Relaxed point defects in Zn4V2O9 (P21)

Each is one defect in a periodic cell, named by the atoms that it adds and removes. Nearby atoms may have rearranged, and its site needn't be the most stable one. Unless it was free, the lattice is the bulk crystal's, which may come from another functional.

One O vacancy (O71V16Zn32, charge +2), loosely relaxed in r2SCAN:
119
Lattice="-4.9793 0 -9.155 9.6683 -8.135 -0.0452 -9.6683 -8.135 0.0452" pbc="T T T"
V -3.611 -6.766 -9.143
V 0.098 -6.679 -8.921
V -9.677 -6.737 -8.835
O -1.846 -3 -8.782
O -6.398 -12.617 -8.681
O -1.837 -11.242 -8.741
O -6.585 -4.278 -8.637
Zn -3.452 -10.183 -8.398
O -5.264 -6.709 -8.442
Zn -3.553 -2.144 -8.325
O 0.828 -10.689 -8.149
O -8.869 -10.636 -8.073
O 0.055 -5.222 -8.058
O 3.357 -9.606 -7.995
O -9.582 -5.317 -7.97
O -6.228 -9.835 -7.892
O -2.655 -14.436 -7.781
O -0.31 -7.94 -7.814
O -2.567 -6.329 -7.834
O -10.082 -7.96 -7.713
Zn -2.046 -4.501 -7.313
Zn -2.16 -12.593 -7.152
Zn -5.409 -5.04 -7.104
Zn -5.478 -8.206 -7.017
O -3.912 -3.825 -7.02
Zn -5.439 -12.979 -6.905
O -3.937 -11.824 -6.931
Zn 1.023 -12.185 -6.774
Zn 0.949 -9.14 -6.822
O -3.651 -9.014 -6.837
Zn 0.977 -4.023 -6.766
Zn -8.75 -9.136 -6.703
Zn 4.181 -8.404 -6.697
O -3.683 -1.014 -6.719
Zn -2.001 -7.91 -6.633
Zn -11.784 -7.966 -6.48
O -7.291 -7.934 -6.145
O 2.343 -7.938 -6.1
O 2.488 -5.057 -6.076
O -4.913 -14.745 -5.991
O -7.123 -5.093 -6.041
O -0.865 -3.864 -5.855
O -0.833 -12.036 -5.831
O -4.895 -6.648 -5.817
O -0.828 -9.199 -5.628
O 1.543 -10.633 -5.534
Zn -4.053 -10.456 -5.539
O -10.498 -9.157 -5.491
Zn -4.016 -2.619 -5.518
O -8.146 -10.622 -5.448
V -7.454 -6.529 -5.098
V 2.198 -6.496 -5.103
O -2.388 -14.809 -5.01
O -2.255 -6.691 -5.013
V -1.027 -10.651 -4.762
O -9.065 -6.432 -4.685
V -1.024 -2.525 -4.738
O 0.625 -6.381 -4.585
V -4.033 -14.716 -4.459
O 4.063 -10.478 -4.53
V -3.88 -6.59 -4.452
O -5.606 -10.357 -4.424
O -2.66 -10.693 -4.179
V 2.452 -10.571 -4.071
O -2.648 -2.615 -4.146
V -7.218 -10.548 -3.993
Zn -0.976 -14.634 -3.669
O -4.173 -13.211 -3.688
O 3.253 -6.556 -3.734
O -4.096 -5.064 -3.695
O -6.522 -6.571 -3.618
Zn -0.952 -6.523 -3.543
O -0.047 -10.613 -3.358
O 5.533 -7.912 -3.367
O -4.063 -7.907 -3.301
O -0.065 -2.549 -3.319
O 2.159 -9.125 -3.132
O 2.283 -12.006 -3.022
O -7.562 -9.133 -2.987
O 2.327 -3.848 -3.044
Zn -2.952 -11.961 -2.63
Zn -5.903 -8.198 -2.554
Zn -5.822 -4.98 -2.59
Zn -2.897 -3.843 -2.556
O -1.311 -13.057 -2.507
Zn 3.672 -8.115 -2.394
Zn 3.747 -5.047 -2.409
O -1.303 -4.984 -2.327
O -1.05 -15.899 -2.162
Zn 0.478 -12.225 -2.21
Zn 0.425 -9.048 -2.077
O -1.07 -7.832 -2.111
Zn 0.495 -4.096 -2.141
Zn -9.302 -9.061 -1.994
Zn -2.864 -8.614 -1.875
Zn 6.78 -8.498 -1.933
O -4.607 -11.975 -1.429
O -4.588 -3.984 -1.392
O -2.416 -2.211 -1.353
O -2.365 -10.442 -1.295
O 4.6 -9.397 -1.184
O 1.325 -5.624 -1.216
O -5.024 -9.253 -1.112
O 3.966 -6.577 -1.112
O -6.019 -6.557 -0.994
Zn -1.366 -14.211 -0.9
O 0.816 -13.824 -0.926
Zn -1.499 -6.125 -0.756
O 0.303 -10.775 -0.731
O 0.233 -2.591 -0.699
O 1.616 -8.382 -0.526
O -3.197 -7.086 -0.432
O 6.65 -7.043 -0.431
V 4.67 -10.845 -0.317
V -4.993 -10.744 -0.271
O -8.221 -8.301 -0.307
V -7.675 -6.709 -0.213
V -1.31 -10.927 -0.005
V -1.421 -2.648 0

One O vacancy (O71V16Zn32, charge +1, atomic moments summing to 0.9 μB), loosely relaxed in r2SCAN:
119
Lattice="-4.9793 0 -9.155 9.6683 -8.135 -0.0452 -9.6683 -8.135 0.0452" pbc="T T T"
V -3.603 -6.76 -9.142
V 0.114 -6.683 -8.926
O -1.821 -11.179 -8.771
V -9.691 -6.703 -8.82
O -1.841 -2.997 -8.781
O -6.451 -12.558 -8.643
O -6.6 -4.285 -8.624
Zn -3.466 -10.193 -8.392
O -5.254 -6.699 -8.442
Zn -3.531 -2.072 -8.369
O 0.838 -10.67 -8.132
O -8.853 -10.638 -8.085
O 0.07 -5.225 -8.068
O 3.373 -9.601 -8.008
O -6.24 -9.784 -7.89
O -9.716 -5.255 -7.914
O -2.662 -14.461 -7.783
O -0.304 -7.935 -7.812
O -2.558 -6.323 -7.831
O -10.071 -7.956 -7.693
Zn -2.064 -4.481 -7.322
Zn -2.065 -12.633 -7.237
Zn -5.409 -5.028 -7.095
O -3.869 -11.838 -6.959
Zn -5.468 -8.191 -7.002
O -3.92 -3.808 -7.027
Zn -5.4 -12.962 -6.932
Zn 1.016 -12.195 -6.775
Zn 0.949 -9.142 -6.797
O -3.641 -9.012 -6.833
Zn 0.997 -4.024 -6.782
Zn -8.755 -9.119 -6.716
Zn 4.186 -8.383 -6.723
O -3.687 -1.007 -6.712
Zn -1.993 -7.907 -6.623
Zn -11.78 -7.946 -6.515
O -7.291 -7.925 -6.13
O 2.347 -7.934 -6.104
O 2.512 -5.05 -6.076
O -4.922 -14.731 -6
O -7.123 -5.092 -6.034
O -0.857 -3.865 -5.874
O -0.843 -12.003 -5.802
O -4.891 -6.638 -5.816
Zn -4.013 -10.488 -5.559
O -0.805 -9.177 -5.604
O -8.147 -10.615 -5.474
O 1.56 -10.648 -5.519
O -10.52 -9.164 -5.488
Zn -4.026 -2.6 -5.526
V -7.464 -6.522 -5.087
V 2.202 -6.488 -5.112
O -2.39 -14.805 -5.017
O -2.259 -6.697 -4.997
V -1.021 -10.636 -4.739
O -9.074 -6.418 -4.672
V -1.027 -2.533 -4.747
O 0.624 -6.372 -4.599
V -4.031 -14.71 -4.474
O 4.07 -10.532 -4.49
O -5.589 -10.409 -4.477
V -3.888 -6.602 -4.436
O -2.658 -10.667 -4.159
O -2.652 -2.64 -4.153
V -7.198 -10.563 -4.029
V 2.453 -10.607 -4.045
Zn -0.991 -14.63 -3.662
O -4.185 -13.207 -3.698
O 3.24 -6.562 -3.733
O -4.106 -5.091 -3.656
O -6.527 -6.571 -3.616
Zn -0.944 -6.534 -3.536
O 5.529 -7.91 -3.387
O -0.034 -10.637 -3.337
O -4.084 -7.925 -3.303
O -0.061 -2.555 -3.331
O 2.171 -9.148 -3.116
O 2.329 -3.853 -3.062
O 2.271 -12.031 -2.985
O -7.534 -9.146 -3.043
Zn -2.963 -11.952 -2.63
Zn -2.9 -3.856 -2.556
O -1.35 -13.061 -2.502
Zn -5.926 -8.176 -2.508
Zn -5.839 -5.015 -2.521
Zn 3.678 -8.12 -2.401
Zn 3.746 -5.05 -2.417
O -1.294 -4.987 -2.332
O -1.069 -15.94 -2.209
Zn 0.461 -12.264 -2.157
Zn 0.502 -4.102 -2.154
Zn 0.425 -9.07 -2.065
O -1.06 -7.838 -2.108
Zn -9.284 -9.066 -2.021
Zn 6.779 -8.516 -1.952
Zn -2.88 -8.573 -1.843
O -4.611 -11.983 -1.432
O -4.582 -3.979 -1.378
O -2.414 -2.23 -1.352
O -2.383 -10.415 -1.299
O 4.659 -9.372 -1.201
O 1.347 -5.622 -1.221
O -5.02 -9.266 -1.116
O 3.984 -6.581 -1.119
O -6.03 -6.586 -0.985
Zn -1.348 -14.224 -0.888
O 0.675 -13.844 -0.863
O 0.28 -10.77 -0.712
Zn -1.506 -6.109 -0.745
O 0.227 -2.638 -0.703
O 1.621 -8.375 -0.524
O -3.201 -7.037 -0.452
O -8.217 -8.399 -0.384
O 6.671 -7.043 -0.427
V 4.699 -10.819 -0.318
V -4.988 -10.749 -0.274
V -7.722 -6.752 -0.225
V -1.344 -10.891 0.007
V -1.412 -2.659 -0.001

One Zn vacancy (O72V16Zn31, charge -2), loosely relaxed in r2SCAN:
119
Lattice="-4.9793 0 -9.155 9.6683 -8.135 -0.0452 -9.6683 -8.135 0.0452" pbc="T T T"
V -3.597 -14.892 -9.157
V -3.487 -6.771 -9.157
V -0.069 -6.707 -8.864
V -9.639 -6.716 -8.85
O -1.816 -3.056 -8.787
O -6.569 -12.472 -8.657
O -1.846 -11.201 -8.747
O -6.583 -4.3 -8.653
O -5.243 -14.842 -8.496
Zn -3.497 -10.201 -8.375
O -5.196 -6.696 -8.424
Zn -3.451 -2.078 -8.424
O -8.804 -10.648 -8.099
O 0.804 -10.634 -8.099
O 3.388 -9.686 -7.991
O -9.585 -5.267 -7.975
O -0.058 -5.244 -7.981
O -6.239 -9.696 -7.929
O -2.572 -14.447 -7.821
O -10.053 -7.975 -7.743
O -0.345 -7.948 -7.687
O -2.643 -6.321 -7.699
Zn -2.089 -12.621 -7.252
Zn -2.048 -4.475 -7.312
Zn -5.398 -13.113 -7.071
Zn -5.36 -5.047 -7.13
O -3.913 -11.883 -7.015
Zn -5.437 -8.158 -7.006
Zn 4.203 -8.154 -7.037
O -3.916 -3.765 -7.034
Zn 1.051 -12.165 -6.784
Zn -8.731 -9.126 -6.754
O -3.646 -9.066 -6.768
Zn 0.978 -9.111 -6.759
Zn 1.003 -4.03 -6.786
O -3.679 -0.928 -6.848
Zn -11.751 -7.906 -6.522
Zn -2.045 -7.921 -6.537
O 2.387 -7.883 -6.189
O -7.305 -7.895 -6.13
O 2.534 -5.044 -6.11
O -7.102 -5.067 -6.042
O -4.848 -14.706 -5.924
O -0.836 -12.008 -5.852
O -4.9 -6.619 -5.803
O -0.867 -3.898 -5.817
Zn -4.061 -2.455 -5.617
O -8.215 -10.597 -5.489
Zn -4.042 -10.608 -5.549
O 1.545 -10.615 -5.499
O -10.544 -9.181 -5.548
O -0.816 -9.171 -5.522
V -7.466 -6.496 -5.085
V 2.257 -6.475 -5.117
O -2.359 -14.917 -4.946
O -2.295 -6.696 -4.934
V -1.067 -2.521 -4.761
V -1.015 -10.665 -4.737
O -9.077 -6.37 -4.645
O 0.668 -6.407 -4.575
O -5.604 -10.438 -4.519
O 4.09 -10.401 -4.521
V -4.027 -14.683 -4.398
V -3.937 -6.594 -4.392
O -2.642 -10.727 -4.167
O -2.713 -2.62 -4.202
V -7.218 -10.577 -4.055
V 2.492 -10.523 -4.049
O -3.998 -13.142 -3.788
O 3.327 -6.609 -3.815
Zn -0.983 -14.658 -3.601
O -6.532 -6.563 -3.63
O -4.152 -5.099 -3.598
Zn -0.916 -6.509 -3.55
O -0.045 -10.678 -3.319
O -4.144 -7.93 -3.296
O 5.525 -7.872 -3.254
O -0.182 -2.494 -3.306
O 2.191 -3.836 -3.192
O -7.549 -9.142 -3.058
O 2.155 -9.101 -3.083
O 2.35 -11.951 -3.031
Zn -2.945 -12.001 -2.576
Zn -2.924 -3.837 -2.586
O -1.296 -13.119 -2.367
Zn -6.017 -8.149 -2.365
Zn 3.667 -7.98 -2.393
Zn -5.917 -5.063 -2.375
O -1.312 -4.975 -2.335
Zn 0.5 -12.252 -2.173
Zn 0.518 -4.106 -2.217
O -1.054 -15.94 -2.124
Zn 0.397 -9.075 -2.055
O -1.086 -7.844 -2.146
Zn -9.255 -9.056 -2.04
Zn -2.933 -8.564 -1.863
Zn 6.78 -8.522 -1.937
O -2.327 -10.372 -1.365
O -4.589 -3.912 -1.378
O -4.418 -12.104 -1.268
O -2.423 -2.227 -1.342
O 1.348 -13.761 -1.247
O -4.961 -9.384 -1.206
O 4.565 -9.357 -1.152
O 1.206 -5.645 -1.204
O -5.763 -6.596 -1.046
Zn -1.536 -14.241 -0.766
O 3.595 -6.769 -0.816
Zn -1.416 -6.167 -0.756
O 0.273 -10.813 -0.705
O 0.265 -2.625 -0.73
O -8.043 -8.378 -0.47
O 1.502 -8.44 -0.46
O 6.435 -7.044 -0.492
O -3.114 -7.107 -0.378
V -4.939 -10.842 -0.302
V 4.671 -10.795 -0.294
V -1.371 -10.837 -0.006
V -1.373 -2.684 -0.028

One V vacancy (O72V15Zn32, charge -5), loosely relaxed in r2SCAN:
119
Lattice="-4.9793 0 -9.155 9.6683 -8.135 -0.0452 -9.6683 -8.135 0.0452" pbc="T T T"
V -6.602 -10.66 -9.107
V -3.617 -6.764 -9.133
V -0.06 -6.79 -8.866
V -9.68 -6.693 -8.766
O -1.934 -3.097 -8.783
Zn -3.282 -1.66 -8.747
O -1.861 -11.168 -8.639
O -6.543 -4.315 -8.644
O -5.24 -14.788 -8.382
O -6.766 -12.182 -8.432
Zn -3.58 -10.31 -8.379
O -5.254 -6.697 -8.416
O -8.919 -10.684 -8.162
O 0.807 -10.61 -8.123
O 3.413 -9.717 -7.957
O -6.577 -9.401 -7.956
O 0.036 -5.315 -8.006
O -9.312 -5.236 -8.01
O -11.747 -6.346 -7.844
O -2.624 -6.339 -7.777
O -9.88 -8.069 -7.717
O -0.524 -8.017 -7.704
Zn -5.453 -13.259 -7.303
Zn -2.164 -12.719 -7.257
Zn -2.148 -4.477 -7.268
Zn 4.268 -8.11 -7.216
O -3.988 -11.968 -7.022
Zn -5.425 -5.039 -7.026
O -3.55 -0.913 -6.988
Zn -5.49 -8.152 -6.929
Zn 1.087 -4.107 -6.889
O -3.946 -3.893 -6.869
Zn -8.559 -9.148 -6.817
O -3.74 -9.118 -6.801
Zn 0.858 -9.105 -6.79
Zn 1.034 -12.14 -6.736
Zn -11.659 -7.845 -6.598
Zn -2.13 -7.977 -6.51
O 2.248 -7.892 -6.17
O -7.302 -7.883 -5.971
O -7.12 -5.063 -6
O 2.6 -5.099 -6.043
O -0.874 -12.03 -5.866
O -0.866 -3.858 -5.911
O -4.936 -6.642 -5.769
O 4.668 -6.847 -5.715
Zn -4.002 -2.374 -5.737
O -8.092 -10.693 -5.627
Zn -4.028 -10.692 -5.584
O 1.483 -10.589 -5.567
O -10.547 -9.196 -5.535
O -0.873 -9.227 -5.471
V 2.159 -6.512 -5.126
O -2.365 -14.842 -4.97
V -7.475 -6.457 -4.983
O 4.112 -9.882 -4.873
O -2.354 -6.801 -4.917
V -1.085 -2.536 -4.789
V -1.028 -10.74 -4.695
O 0.533 -6.298 -4.723
O -9.083 -6.309 -4.56
O -5.576 -10.572 -4.519
V -3.973 -14.776 -4.355
V 2.613 -10.365 -4.251
V -3.998 -6.646 -4.32
O -2.684 -10.792 -4.183
O -2.723 -2.65 -4.212
V -7.198 -10.64 -4.136
O -4.287 -13.218 -3.693
O 3.008 -6.603 -3.617
Zn -0.965 -6.508 -3.563
O -4.048 -5.159 -3.554
Zn -1.002 -14.607 -3.502
O -6.538 -6.53 -3.538
O 2.811 -11.807 -3.45
O -0.049 -2.624 -3.423
O -0.056 -10.771 -3.277
O -7.527 -9.161 -3.342
O -4.208 -7.996 -3.251
O 5.533 -7.878 -3.17
O 2.1 -9.124 -3.096
O 2.287 -3.849 -3.044
Zn -3.051 -12.042 -2.583
Zn -2.992 -3.815 -2.552
O -1.46 -13.058 -2.514
O -10.749 -8.092 -2.501
Zn 3.681 -5.111 -2.46
Zn 3.64 -8.115 -2.401
O -1.347 -4.981 -2.317
O -1.061 -7.845 -2.156
Zn 0.461 -4.099 -2.172
Zn 0.387 -9.127 -2.077
Zn -9.199 -9.043 -2.149
Zn -6.309 -8.085 -2.146
Zn -6.293 -4.991 -2.082
Zn 0.18 -12.337 -1.939
Zn -2.949 -8.487 -1.852
Zn 6.902 -8.432 -1.824
O -4.68 -12.137 -1.401
O -2.571 -10.363 -1.389
O -4.677 -3.865 -1.382
O 1.654 -13.185 -1.253
O -2.428 -2.238 -1.307
O -5.205 -9.442 -1.176
O 1.25 -5.619 -1.209
O 4.451 -9.347 -1.105
O -5.595 -6.559 -1.077
O 3.775 -6.598 -1.038
O -7.892 -8.364 -0.855
Zn -1.55 -6.123 -0.719
O 0.271 -2.619 -0.737
O 0.039 -10.633 -0.609
O 1.55 -8.391 -0.48
O -3.126 -7.171 -0.351
V -5.08 -10.862 -0.301
V 4.624 -10.783 -0.261
O 6.4 -7.268 -0.326
Zn 1.448 -14.712 -0.097
V -1.345 -2.687 -0.012

One V vacancy (O72V15Zn32, charge -4, atomic moments summing to 0.9 μB), loosely relaxed in r2SCAN:
119
Lattice="-4.9793 0 -9.155 9.6683 -8.135 -0.0452 -9.6683 -8.135 0.0452" pbc="T T T"
V -6.577 -10.678 -9.097
V -3.615 -6.771 -9.132
V -0.029 -6.787 -8.869
V -9.629 -6.718 -8.806
O -1.925 -3.075 -8.772
O -6.562 -4.322 -8.656
Zn -3.308 -1.676 -8.743
O -1.866 -11.162 -8.645
O -6.733 -12.214 -8.426
Zn -3.565 -10.258 -8.386
O -5.252 -6.703 -8.42
O -5.166 -14.793 -8.328
O -8.911 -10.665 -8.149
O 0.813 -10.631 -8.137
O 3.396 -9.7 -7.993
O -9.428 -5.26 -7.991
O 0.049 -5.311 -8.015
O -6.553 -9.431 -7.946
O -2.301 -14.47 -7.817
O -2.614 -6.337 -7.789
O -9.961 -8.03 -7.719
O -0.501 -8.017 -7.713
Zn -2.151 -4.477 -7.277
Zn -5.444 -13.217 -7.217
Zn -2.171 -12.677 -7.232
Zn 4.24 -8.168 -7.118
O -3.991 -11.945 -7.009
Zn -5.45 -5.043 -7.037
O -3.584 -0.922 -6.976
Zn -5.509 -8.154 -6.924
Zn 1.078 -4.096 -6.89
O -3.959 -3.901 -6.894
Zn 1.013 -12.149 -6.752
Zn -8.634 -9.149 -6.791
O -3.734 -9.096 -6.796
Zn 0.875 -9.108 -6.809
Zn -11.699 -7.865 -6.563
Zn -2.111 -7.963 -6.52
O 2.278 -7.887 -6.193
O -7.348 -7.886 -5.999
O -7.153 -5.073 -6.018
O 2.585 -5.095 -6.041
O -0.88 -12.021 -5.868
O -0.868 -3.871 -5.915
O 4.713 -6.775 -5.764
O -4.958 -6.644 -5.769
Zn -4.008 -2.415 -5.724
O -8.099 -10.697 -5.615
Zn -4.014 -10.654 -5.575
O 1.466 -10.585 -5.578
O -10.538 -9.202 -5.541
O -0.873 -9.207 -5.465
V 2.166 -6.516 -5.126
V -7.503 -6.465 -4.993
O -2.346 -14.843 -4.939
O 4.096 -9.872 -4.912
O -2.364 -6.784 -4.926
V -1.085 -2.55 -4.795
V -1.017 -10.722 -4.699
O 0.548 -6.329 -4.706
O -9.106 -6.318 -4.557
O -5.57 -10.563 -4.516
V -3.961 -14.764 -4.353
V 2.604 -10.357 -4.268
V -4.007 -6.639 -4.328
O -2.668 -10.786 -4.173
O -2.721 -2.657 -4.219
V -7.191 -10.648 -4.134
O -4.251 -13.218 -3.669
O 3.062 -6.6 -3.646
Zn -0.972 -6.52 -3.572
O -4.083 -5.153 -3.558
Zn -1 -14.592 -3.45
O 2.807 -11.793 -3.455
O -6.558 -6.546 -3.549
O -0.059 -2.636 -3.425
O -0.037 -10.756 -3.281
O -7.537 -9.176 -3.327
O -4.205 -7.983 -3.247
O 5.538 -7.886 -3.193
O 2.11 -9.107 -3.113
O 2.297 -3.863 -3.049
Zn -3.027 -12.027 -2.562
Zn -2.99 -3.83 -2.562
O -1.441 -13.049 -2.451
O -10.738 -8.065 -2.426
Zn 3.651 -8.119 -2.404
Zn 3.697 -5.11 -2.449
O -1.341 -4.985 -2.337
Zn -9.204 -9.072 -2.152
Zn -6.309 -8.096 -2.163
O -1.054 -7.845 -2.154
Zn 0.473 -4.114 -2.18
Zn 0.406 -9.116 -2.08
Zn -6.268 -5 -2.126
Zn 0.22 -12.293 -1.953
Zn -2.929 -8.506 -1.882
Zn 6.885 -8.441 -1.825
O -4.678 -12.112 -1.396
O -2.555 -10.36 -1.368
O -4.679 -3.888 -1.377
O 1.663 -13.219 -1.298
O -2.432 -2.252 -1.33
O -5.19 -9.414 -1.164
O 1.265 -5.635 -1.219
O 4.482 -9.354 -1.119
O 3.817 -6.604 -1.053
O -5.645 -6.577 -1.043
O -7.914 -8.379 -0.841
Zn -1.507 -6.117 -0.741
O 0.263 -2.637 -0.745
O 0.06 -10.643 -0.608
O 1.563 -8.4 -0.481
O -3.101 -7.158 -0.366
V -5.073 -10.842 -0.295
V 4.623 -10.793 -0.269
O 6.449 -7.26 -0.306
Zn 1.46 -14.724 -0.166
V -1.358 -2.696 -0.03

One interstitial O atom (O73V16Zn32, charge -2), loosely relaxed in r2SCAN:
121
Lattice="-4.9793 0 -9.155 9.6683 -8.135 -0.0452 -9.6683 -8.135 0.0452" pbc="T T T"
V -3.627 -6.798 -9.158
V -3.648 -14.913 -9.131
V -6.342 -2.647 -9.068
V -9.638 -6.736 -8.906
V -0.031 -6.72 -8.893
O -1.847 -11.1 -8.824
O -1.849 -3.076 -8.803
O -6.621 -12.433 -8.653
Zn -3.513 -10.131 -8.464
O -5.255 -6.79 -8.485
O -6.561 -4.251 -8.455
O -5.246 -14.771 -8.431
Zn -3.47 -2.058 -8.316
O 0.797 -10.607 -8.181
O -8.88 -10.653 -8.06
O -9.575 -5.241 -8.137
O -6.242 -9.696 -7.987
O -0.007 -5.274 -7.978
O -2.544 -14.426 -7.871
O 3.398 -9.603 -7.922
O -0.451 -8.024 -7.82
O -2.611 -6.356 -7.81
O -10.022 -7.934 -7.704
Zn -2.124 -12.583 -7.363
Zn -2.092 -4.514 -7.298
Zn -5.41 -13.194 -7.104
O -3.96 -11.909 -7.073
Zn -5.468 -8.138 -6.995
O -3.847 -3.697 -7.013
Zn 1.004 -12.19 -6.876
O -3.687 -9.063 -6.813
Zn 0.892 -9.124 -6.773
Zn 1.009 -4.056 -6.795
O -3.587 -0.896 -6.765
Zn -8.771 -9.157 -6.724
Zn -2.064 -7.932 -6.58
Zn -5.446 -4.743 -6.628
Zn 4.152 -8.439 -6.467
Zn -11.701 -7.871 -6.535
O -7.266 -8.076 -6.065
O 2.19 -7.804 -6.142
O -7.352 -5.324 -6.14
O 2.571 -5.017 -6.068
O -0.856 -12.017 -5.969
O -4.882 -14.766 -5.8
O -4.852 -6.567 -5.828
O -0.885 -3.856 -5.843
O 1.6 -10.691 -5.622
Zn -4.097 -10.618 -5.637
O -0.816 -9.189 -5.565
O -10.519 -9.168 -5.466
Zn -4.081 -2.426 -5.453
O -8.213 -10.668 -5.44
O -2.228 -14.655 -5.051
V -7.508 -6.658 -5.057
V 2.126 -6.415 -5.1
O -2.285 -6.775 -4.925
O -5.645 -3.644 -4.924
V -1.077 -10.707 -4.815
O 4.118 -9.413 -4.684
V -1.037 -2.535 -4.722
O 0.54 -6.154 -4.632
O -5.63 -10.45 -4.524
O -9.08 -6.637 -4.508
V -3.855 -14.591 -4.443
V -3.925 -6.697 -4.374
O -2.714 -10.786 -4.255
V 2.737 -10.755 -4.321
O -2.659 -2.646 -4.108
V -7.217 -10.585 -4.028
O -4.202 -13.087 -3.719
O -6.43 -6.614 -3.693
O 3.087 -6.6 -3.675
Zn -0.992 -14.702 -3.511
Zn -0.939 -6.523 -3.482
O -0.169 -10.8 -3.403
O -4.005 -5.292 -3.434
O -4.118 -8.093 -3.324
O 5.75 -7.683 -3.275
O -0.079 -2.576 -3.285
O 2.193 -9.414 -3.169
O 2.307 -12.037 -3.094
O -7.541 -9.154 -3.059
O 2.338 -3.854 -3.029
Zn 3.82 -8.364 -2.926
Zn -2.935 -11.964 -2.6
Zn -5.919 -5.06 -2.453
Zn -2.899 -3.857 -2.527
Zn -5.987 -8.149 -2.389
Zn 3.744 -5.117 -2.433
O -1.335 -13.132 -2.338
Zn 0.541 -12.281 -2.233
Zn 0.548 -9.151 -2.209
O -0.956 -7.965 -2.242
O -1.31 -5.003 -2.221
O -1.065 -15.992 -2.078
Zn 0.507 -4.105 -2.115
Zn -9.255 -9.088 -1.985
Zn -2.779 -8.542 -1.936
Zn 6.765 -8.535 -1.794
O -4.63 -3.828 -1.453
O -4.59 -12.072 -1.394
O -2.434 -10.392 -1.358
O 1.303 -13.831 -1.268
O 4.698 -9.267 -1.299
O -2.374 -2.255 -1.272
O 1.31 -5.638 -1.222
O -5.099 -9.355 -1.096
O -5.739 -6.598 -1.105
O 3.902 -6.563 -1.078
O 0.265 -10.813 -0.778
Zn -1.508 -14.228 -0.721
O 0.257 -2.635 -0.648
O 1.603 -8.416 -0.53
Zn -1.547 -5.953 -0.538
V 4.669 -10.702 -0.379
O -8.088 -8.408 -0.432
O -3.099 -7.132 -0.433
O 6.532 -7.085 -0.361
V -4.996 -10.817 -0.268
V -1.362 -10.834 -0.057

One interstitial O atom (O73V16Zn32, charge -1, atomic moments summing to 0.9 μB), relaxed in r2SCAN:
121
Lattice="-4.9793 0 -9.155 9.6683 -8.135 -0.0452 -9.6683 -8.135 0.0452" pbc="T T T"
V -3.622 -6.791 -9.151
V -3.637 -14.912 -9.119
V -6.337 -2.684 -9.121
V -9.647 -6.735 -8.898
V -0.011 -6.72 -8.899
O -1.838 -11.147 -8.78
O -1.831 -3.059 -8.8
O -6.576 -12.458 -8.657
O -5.247 -6.783 -8.477
O -6.53 -4.29 -8.519
O -5.248 -14.843 -8.402
Zn -3.495 -10.157 -8.44
Zn -3.463 -2.052 -8.379
O -8.856 -10.653 -8.069
O 0.817 -10.65 -8.131
O -9.589 -5.256 -8.094
O -6.235 -9.706 -7.974
O 3.389 -9.646 -7.971
O 0.017 -5.266 -8.02
O -2.56 -14.442 -7.831
O -0.421 -7.995 -7.802
O -2.591 -6.347 -7.818
O -10.028 -7.95 -7.716
Zn -2.127 -12.603 -7.31
Zn -2.082 -4.507 -7.305
Zn -5.403 -13.184 -7.089
O -3.954 -11.902 -7.047
Zn -5.469 -8.142 -6.988
O -3.855 -3.706 -7.04
Zn 0.983 -12.203 -6.829
O -3.681 -9.054 -6.817
Zn 0.904 -9.126 -6.784
Zn 1.012 -4.047 -6.797
O -3.606 -0.903 -6.808
Zn -8.756 -9.147 -6.732
Zn 4.159 -8.318 -6.728
Zn -5.442 -4.767 -6.708
Zn -2.057 -7.932 -6.586
Zn -11.696 -7.888 -6.53
O 2.226 -7.819 -6.184
O -7.273 -8.027 -6.079
O -7.298 -5.239 -6.096
O 2.553 -5.026 -6.074
O -0.854 -12.047 -5.905
O -0.865 -3.874 -5.863
O -4.91 -14.762 -5.797
O -4.878 -6.56 -5.817
O 1.552 -10.661 -5.552
Zn -4.079 -10.597 -5.618
O -0.83 -9.21 -5.583
Zn -4.081 -2.41 -5.553
O -8.175 -10.65 -5.459
O -10.517 -9.184 -5.495
V -7.511 -6.618 -5.06
V 2.15 -6.44 -5.115
O -2.297 -14.789 -4.977
O 4.055 -9.503 -4.854
O -2.284 -6.771 -4.945
O -5.592 -3.533 -4.875
V -1.063 -10.704 -4.787
V -1.051 -2.545 -4.748
O -9.103 -6.573 -4.57
O 0.559 -6.233 -4.648
O -5.606 -10.456 -4.495
V -3.926 -14.694 -4.394
V -3.919 -6.693 -4.386
V 2.68 -10.635 -4.266
O -2.698 -10.792 -4.231
O -2.685 -2.649 -4.166
V -7.205 -10.576 -4.033
O -4.165 -13.179 -3.65
O -6.493 -6.594 -3.66
O 3.113 -6.568 -3.683
Zn -0.983 -14.698 -3.52
Zn -0.941 -6.528 -3.509
O -4.027 -5.285 -3.454
O -0.14 -10.739 -3.366
O -4.129 -8.075 -3.33
O 5.599 -7.827 -3.261
O -0.096 -2.572 -3.319
O 2.347 -11.973 -3.095
O 2.234 -9.282 -3.149
O -7.543 -9.147 -3.069
O 2.324 -3.846 -3.033
Zn -2.915 -11.986 -2.589
Zn -2.906 -3.863 -2.566
Zn 3.672 -8.147 -2.493
Zn -6.002 -8.139 -2.376
Zn -5.912 -5.056 -2.446
Zn 3.748 -5.068 -2.43
O -1.305 -13.132 -2.341
O -1.303 -4.999 -2.27
Zn 0.547 -12.263 -2.228
Zn 0.511 -9.128 -2.171
O -0.989 -7.921 -2.198
O -1.074 -15.994 -2.086
Zn 0.503 -4.112 -2.147
Zn -9.26 -9.089 -2.006
Zn -2.82 -8.556 -1.912
Zn 6.759 -8.562 -1.838
O -4.584 -12.058 -1.396
O -2.409 -10.403 -1.352
O -4.615 -3.866 -1.433
O -2.387 -2.282 -1.31
O 1.28 -13.792 -1.22
O 4.685 -9.309 -1.189
O 1.314 -5.637 -1.217
O -5.06 -9.339 -1.107
O -5.766 -6.588 -1.087
O 3.899 -6.597 -1.112
O 0.286 -10.798 -0.762
Zn -1.48 -14.253 -0.729
O 0.269 -2.632 -0.696
Zn -1.516 -6.027 -0.627
O -8.069 -8.391 -0.459
O 1.633 -8.407 -0.547
O -3.113 -7.127 -0.431
O 6.533 -7.095 -0.387
V -4.977 -10.801 -0.271
V 4.684 -10.769 -0.327
V -1.345 -10.844 -0.046
